Relaxed surfaces of WAs2Fe42Si13 (I4mm)

Miller indices refer to the conventional cell with roughly a = 3.9 Å, c = 86.6 Å. A slab's termination, or an adsorbate's site, needn't be the most stable one. Unless it was free, the lattice is the bulk crystal's, which may come from another functional.

A (001) slab (2 As, 42 Fe, 13 Si and 1 W atoms, net moment 92.8 μB), relaxed in r2SCAN with the first 52 atoms held:
58
Lattice="3.9619 0 0 0 3.9619 0 0 0 54.5758" pbc="T T F"
As 1.981 1.981 6.078
Fe 0 0 6.243
Fe 1.981 0 7.605
Fe 0 1.981 7.605
Si 0 0 9.055
Fe 1.981 1.981 9.069
Fe 1.981 0 10.447
Fe 0 1.981 10.447
Fe 0 0 11.863
Si 1.981 1.981 11.857
Fe 1.981 0 13.276
Fe 0 1.981 13.276
Si 0 0 14.693
Fe 1.981 1.981 14.69
Fe 1.981 0 16.103
Fe 0 1.981 16.103
Fe 0 0 17.515
Si 1.981 1.981 17.516
Fe 1.981 0 18.928
Fe 0 1.981 18.928
Si 0 0 20.34
Fe 1.981 1.981 20.34
Fe 1.981 0 21.75
Fe 0 1.981 21.75
Fe 0 0 23.162
Si 1.981 1.981 23.162
Fe 1.981 0 24.574
Fe 0 1.981 24.574
Si 0 0 25.986
Fe 1.981 1.981 25.985
Fe 1.981 0 27.397
Fe 0 1.981 27.397
Fe 0 0 28.809
Si 1.981 1.981 28.809
Fe 1.981 0 30.221
Fe 0 1.981 30.221
Si 0 0 31.632
Fe 1.981 1.981 31.633
Fe 1.981 0 33.045
Fe 0 1.981 33.045
Fe 0 0 34.456
Si 1.981 1.981 34.459
Fe 1.981 0 35.869
Fe 0 1.981 35.869
Si 0 0 37.277
Fe 1.981 1.981 37.28
Fe 1.981 0 38.692
Fe 0 1.981 38.692
Fe 0 0 40.104
Si 1.981 1.981 40.105
Fe 1.981 0 41.528
Fe 0 1.981 41.528
Si 0 0 42.918
Fe 1.981 1.981 42.907
Fe 1.981 0 44.417
Fe 0 1.981 44.417
W 0 0 45.851
As 1.981 1.981 46.184

A (001) slab (2 As, 42 Fe, 13 Si and 1 W atoms, net moment 92.9 μB), relaxed in r2SCAN with the first 52 atoms held:
58
Lattice="3.9619 0 0 0 3.9619 0 0 0 54.5758" pbc="T T F"
As 1.981 1.981 5.891
W 0 0 6.227
Fe 1.981 0 7.66
Fe 0 1.981 7.66
Si 0 0 9.154
Fe 1.981 1.981 9.168
Fe 1.981 0 10.548
Fe 0 1.981 10.548
Fe 0 0 11.972
Si 1.981 1.981 11.97
Fe 1.981 0 13.383
Fe 0 1.981 13.383
Si 0 0 14.799
Fe 1.981 1.981 14.796
Fe 1.981 0 16.207
Fe 0 1.981 16.207
Fe 0 0 17.619
Si 1.981 1.981 17.617
Fe 1.981 0 19.031
Fe 0 1.981 19.031
Si 0 0 20.444
Fe 1.981 1.981 20.443
Fe 1.981 0 21.855
Fe 0 1.981 21.855
Fe 0 0 23.267
Si 1.981 1.981 23.267
Fe 1.981 0 24.679
Fe 0 1.981 24.679
Si 0 0 26.09
Fe 1.981 1.981 26.09
Fe 1.981 0 27.502
Fe 0 1.981 27.502
Fe 0 0 28.914
Si 1.981 1.981 28.914
Fe 1.981 0 30.325
Fe 0 1.981 30.325
Si 0 0 31.736
Fe 1.981 1.981 31.736
Fe 1.981 0 33.148
Fe 0 1.981 33.148
Fe 0 0 34.561
Si 1.981 1.981 34.56
Fe 1.981 0 35.973
Fe 0 1.981 35.973
Si 0 0 37.383
Fe 1.981 1.981 37.386
Fe 1.981 0 38.8
Fe 0 1.981 38.8
Fe 0 0 40.213
Si 1.981 1.981 40.219
Fe 1.981 0 41.629
Fe 0 1.981 41.629
Si 0 0 43.039
Fe 1.981 1.981 43.046
Fe 1.981 0 44.494
Fe 0 1.981 44.494
Fe 0 0 45.858
As 1.981 1.981 46.024

A (001) slab with H added as an adsorbate (4 As, 84 Fe, 1 H, 26 Si and 2 W atoms, net moment 186 μB), relaxed in r2SCAN with the first 104 atoms held:
117
Lattice="3.9619 3.9619 0 -3.9619 3.9619 0 0 0 54.5758" pbc="T T F"
As -1.981 1.981 6.078
As 1.981 1.981 6.078
Fe 0 0 6.243
Fe 0 3.962 6.243
Fe 0 1.981 7.605
Fe -1.981 3.962 7.605
Fe 1.981 3.962 7.605
Fe 0 5.943 7.605
Si 0 0 9.055
Fe -1.981 1.981 9.069
Fe 1.981 1.981 9.069
Si 0 3.962 9.055
Fe 0 1.981 10.447
Fe -1.981 3.962 10.447
Fe 1.981 3.962 10.447
Fe 0 5.943 10.447
Fe 0 0 11.863
Si -1.981 1.981 11.857
Si 1.981 1.981 11.857
Fe 0 3.962 11.863
Fe 0 1.981 13.276
Fe -1.981 3.962 13.276
Fe 1.981 3.962 13.276
Fe 0 5.943 13.276
Si 0 0 14.693
Fe -1.981 1.981 14.69
Fe 1.981 1.981 14.69
Si 0 3.962 14.693
Fe 0 1.981 16.103
Fe -1.981 3.962 16.103
Fe 1.981 3.962 16.103
Fe 0 5.943 16.103
Fe 0 0 17.515
Si -1.981 1.981 17.516
Si 1.981 1.981 17.516
Fe 0 3.962 17.515
Fe 0 1.981 18.928
Fe -1.981 3.962 18.928
Fe 1.981 3.962 18.928
Fe 0 5.943 18.928
Si 0 0 20.34
Fe -1.981 1.981 20.34
Fe 1.981 1.981 20.34
Si 0 3.962 20.34
Fe 0 1.981 21.75
Fe -1.981 3.962 21.75
Fe 1.981 3.962 21.75
Fe 0 5.943 21.75
Fe 0 0 23.162
Si -1.981 1.981 23.162
Si 1.981 1.981 23.162
Fe 0 3.962 23.162
Fe 0 1.981 24.574
Fe -1.981 3.962 24.574
Fe 1.981 3.962 24.574
Fe 0 5.943 24.574
Si 0 0 25.986
Fe -1.981 1.981 25.985
Fe 1.981 1.981 25.985
Si 0 3.962 25.986
Fe 0 1.981 27.397
Fe -1.981 3.962 27.397
Fe 1.981 3.962 27.397
Fe 0 5.943 27.397
Fe 0 0 28.809
Si -1.981 1.981 28.809
Si 1.981 1.981 28.809
Fe 0 3.962 28.809
Fe 0 1.981 30.221
Fe -1.981 3.962 30.221
Fe 1.981 3.962 30.221
Fe 0 5.943 30.221
Si 0 0 31.632
Fe -1.981 1.981 31.633
Fe 1.981 1.981 31.633
Si 0 3.962 31.632
Fe 0 1.981 33.045
Fe -1.981 3.962 33.045
Fe 1.981 3.962 33.045
Fe 0 5.943 33.045
Fe 0 0 34.456
Si -1.981 1.981 34.459
Si 1.981 1.981 34.459
Fe 0 3.962 34.456
Fe 0 1.981 35.869
Fe -1.981 3.962 35.869
Fe 1.981 3.962 35.869
Fe 0 5.943 35.869
Si 0 0 37.277
Fe -1.981 1.981 37.28
Fe 1.981 1.981 37.28
Si 0 3.962 37.277
Fe 0 1.981 38.692
Fe -1.981 3.962 38.692
Fe 1.981 3.962 38.692
Fe 0 5.943 38.692
Fe 0 0 40.104
Si -1.981 1.981 40.105
Si 1.981 1.981 40.105
Fe 0 3.962 40.104
Fe 0 1.981 41.528
Fe -1.981 3.962 41.528
Fe 1.981 3.962 41.528
Fe 0 5.943 41.528
Si 0 0 42.919
Fe -1.981 1.981 42.918
Fe 1.981 1.981 42.918
Si 0 3.962 42.917
Fe 0 1.975 44.419
Fe -1.987 3.962 44.419
Fe 1.987 3.962 44.419
Fe 0 5.949 44.419
W 0 3.962 45.831
W 0 0 45.928
As -1.981 1.981 46.122
As 1.981 1.981 46.122
H 0 0 47.659

A (001) slab with S added as an adsorbate (4 As, 84 Fe, 1 S, 26 Si and 2 W atoms, net moment 185.1 μB), relaxed in r2SCAN with the first 104 atoms held:
117
Lattice="3.9619 3.9619 0 -3.9619 3.9619 0 0 0 54.5758" pbc="T T F"
As -1.981 1.981 6.078
As 1.981 1.981 6.078
Fe 0 0 6.243
Fe 0 3.962 6.243
Fe 0 1.981 7.605
Fe -1.981 3.962 7.605
Fe 1.981 3.962 7.605
Fe 0 5.943 7.605
Si 0 0 9.055
Fe -1.981 1.981 9.069
Fe 1.981 1.981 9.069
Si 0 3.962 9.055
Fe 0 1.981 10.447
Fe -1.981 3.962 10.447
Fe 1.981 3.962 10.447
Fe 0 5.943 10.447
Fe 0 0 11.863
Si -1.981 1.981 11.857
Si 1.981 1.981 11.857
Fe 0 3.962 11.863
Fe 0 1.981 13.276
Fe -1.981 3.962 13.276
Fe 1.981 3.962 13.276
Fe 0 5.943 13.276
Si 0 0 14.693
Fe -1.981 1.981 14.69
Fe 1.981 1.981 14.69
Si 0 3.962 14.693
Fe 0 1.981 16.103
Fe -1.981 3.962 16.103
Fe 1.981 3.962 16.103
Fe 0 5.943 16.103
Fe 0 0 17.515
Si -1.981 1.981 17.516
Si 1.981 1.981 17.516
Fe 0 3.962 17.515
Fe 0 1.981 18.928
Fe -1.981 3.962 18.928
Fe 1.981 3.962 18.928
Fe 0 5.943 18.928
Si 0 0 20.34
Fe -1.981 1.981 20.34
Fe 1.981 1.981 20.34
Si 0 3.962 20.34
Fe 0 1.981 21.75
Fe -1.981 3.962 21.75
Fe 1.981 3.962 21.75
Fe 0 5.943 21.75
Fe 0 0 23.162
Si -1.981 1.981 23.162
Si 1.981 1.981 23.162
Fe 0 3.962 23.162
Fe 0 1.981 24.574
Fe -1.981 3.962 24.574
Fe 1.981 3.962 24.574
Fe 0 5.943 24.574
Si 0 0 25.986
Fe -1.981 1.981 25.985
Fe 1.981 1.981 25.985
Si 0 3.962 25.986
Fe 0 1.981 27.397
Fe -1.981 3.962 27.397
Fe 1.981 3.962 27.397
Fe 0 5.943 27.397
Fe 0 0 28.809
Si -1.981 1.981 28.809
Si 1.981 1.981 28.809
Fe 0 3.962 28.809
Fe 0 1.981 30.221
Fe -1.981 3.962 30.221
Fe 1.981 3.962 30.221
Fe 0 5.943 30.221
Si 0 0 31.632
Fe -1.981 1.981 31.633
Fe 1.981 1.981 31.633
Si 0 3.962 31.632
Fe 0 1.981 33.045
Fe -1.981 3.962 33.045
Fe 1.981 3.962 33.045
Fe 0 5.943 33.045
Fe 0 0 34.456
Si -1.981 1.981 34.459
Si 1.981 1.981 34.459
Fe 0 3.962 34.456
Fe 0 1.981 35.869
Fe -1.981 3.962 35.869
Fe 1.981 3.962 35.869
Fe 0 5.943 35.869
Si 0 0 37.277
Fe -1.981 1.981 37.28
Fe 1.981 1.981 37.28
Si 0 3.962 37.277
Fe 0 1.981 38.692
Fe -1.981 3.962 38.692
Fe 1.981 3.962 38.692
Fe 0 5.943 38.692
Fe 0 0 40.104
Si -1.981 1.981 40.105
Si 1.981 1.981 40.105
Fe 0 3.962 40.104
Fe 0 1.981 41.528
Fe -1.981 3.962 41.528
Fe 1.981 3.962 41.528
Fe 0 5.943 41.528
Si 0 0 42.933
Fe -1.981 1.981 42.93
Fe 1.981 1.981 42.93
Si 0 3.962 42.912
Fe 0 1.983 44.417
Fe -1.979 3.962 44.417
Fe 1.979 3.962 44.417
Fe 0 5.941 44.417
W 0 3.962 45.838
W 0 0 45.958
As -1.981 1.981 46.011
As 1.981 1.981 46.011
S 0 0 48.147

A (001) slab (4 As, 84 Fe, 26 Si and 2 W atoms, net moment 186.9 μB), relaxed in r2SCAN with the first 104 atoms held:
116
Lattice="3.9619 3.9619 0 -3.9619 3.9619 0 0 0 54.5758" pbc="T T F"
As -1.981 1.981 6.078
As 1.981 1.981 6.078
Fe 0 0 6.243
Fe 0 3.962 6.243
Fe 0 1.981 7.605
Fe -1.981 3.962 7.605
Fe 1.981 3.962 7.605
Fe 0 5.943 7.605
Si 0 0 9.055
Fe -1.981 1.981 9.069
Fe 1.981 1.981 9.069
Si 0 3.962 9.055
Fe 0 1.981 10.447
Fe -1.981 3.962 10.447
Fe 1.981 3.962 10.447
Fe 0 5.943 10.447
Fe 0 0 11.863
Si -1.981 1.981 11.857
Si 1.981 1.981 11.857
Fe 0 3.962 11.863
Fe 0 1.981 13.276
Fe -1.981 3.962 13.276
Fe 1.981 3.962 13.276
Fe 0 5.943 13.276
Si 0 0 14.693
Fe -1.981 1.981 14.69
Fe 1.981 1.981 14.69
Si 0 3.962 14.693
Fe 0 1.981 16.103
Fe -1.981 3.962 16.103
Fe 1.981 3.962 16.103
Fe 0 5.943 16.103
Fe 0 0 17.515
Si -1.981 1.981 17.516
Si 1.981 1.981 17.516
Fe 0 3.962 17.515
Fe 0 1.981 18.928
Fe -1.981 3.962 18.928
Fe 1.981 3.962 18.928
Fe 0 5.943 18.928
Si 0 0 20.34
Fe -1.981 1.981 20.34
Fe 1.981 1.981 20.34
Si 0 3.962 20.34
Fe 0 1.981 21.75
Fe -1.981 3.962 21.75
Fe 1.981 3.962 21.75
Fe 0 5.943 21.75
Fe 0 0 23.162
Si -1.981 1.981 23.162
Si 1.981 1.981 23.162
Fe 0 3.962 23.162
Fe 0 1.981 24.574
Fe -1.981 3.962 24.574
Fe 1.981 3.962 24.574
Fe 0 5.943 24.574
Si 0 0 25.986
Fe -1.981 1.981 25.985
Fe 1.981 1.981 25.985
Si 0 3.962 25.986
Fe 0 1.981 27.397
Fe -1.981 3.962 27.397
Fe 1.981 3.962 27.397
Fe 0 5.943 27.397
Fe 0 0 28.809
Si -1.981 1.981 28.809
Si 1.981 1.981 28.809
Fe 0 3.962 28.809
Fe 0 1.981 30.221
Fe -1.981 3.962 30.221
Fe 1.981 3.962 30.221
Fe 0 5.943 30.221
Si 0 0 31.632
Fe -1.981 1.981 31.633
Fe 1.981 1.981 31.633
Si 0 3.962 31.632
Fe 0 1.981 33.045
Fe -1.981 3.962 33.045
Fe 1.981 3.962 33.045
Fe 0 5.943 33.045
Fe 0 0 34.456
Si -1.981 1.981 34.459
Si 1.981 1.981 34.459
Fe 0 3.962 34.456
Fe 0 1.981 35.869
Fe -1.981 3.962 35.869
Fe 1.981 3.962 35.869
Fe 0 5.943 35.869
Si 0 0 37.277
Fe -1.981 1.981 37.28
Fe 1.981 1.981 37.28
Si 0 3.962 37.277
Fe 0 1.981 38.692
Fe -1.981 3.962 38.692
Fe 1.981 3.962 38.692
Fe 0 5.943 38.692
Fe 0 0 40.104
Si -1.981 1.981 40.105
Si 1.981 1.981 40.105
Fe 0 3.962 40.104
Fe 0 1.981 41.528
Fe -1.981 3.962 41.528
Fe 1.981 3.962 41.528
Fe 0 5.943 41.528
Si 0 0 42.918
Fe -1.981 1.981 42.908
Fe 1.981 1.981 42.908
Si 0 3.962 42.917
Fe 0 1.981 44.416
Fe -1.981 3.962 44.416
Fe 1.981 3.962 44.416
Fe 0 5.942 44.416
W 0 0 45.849
W 0 3.962 45.849
As -1.981 1.981 46.18
As 1.981 1.981 46.18
